Relaxed point defects in Lu2Mg7 (R3m)

Each is one defect in a periodic cell, named by the atoms that it adds and removes. Nearby atoms may have rearranged, and its site needn't be the most stable one. Unless it was free, the lattice is the bulk crystal's, which may come from another functional.

One interstitial H atom (HLu4Mg14), relaxed in r2SCAN with the lattice free:
19
Lattice="4.8973 2.8275 -10.6063 -4.8973 2.8275 -10.6063 0 0 15.9094" pbc="T T T"
H -0.005 5.644 -20.545
Lu -0.005 5.644 -18.475
Mg -1.687 4.673 -15.96
Mg 1.677 4.673 -15.96
Mg -0.005 5.644 -13.486
Mg -1.588 4.73 -10.656
Mg 1.579 4.73 -10.656
Mg -1.614 2.789 -8.015
Mg 1.604 2.789 -8.015
Mg -0.005 5.644 -8.037
Mg -0.005 1.817 -5.353
Lu -1.679 4.677 -5.391
Lu 1.669 4.677 -5.391
Mg -1.673 2.81 -2.712
Mg 1.663 2.81 -2.712
Lu -0.005 1.922 -0.088
Mg -1.625 2.85 2.591
Mg 1.615 2.85 2.591
Mg -0.005 1.931 5.253
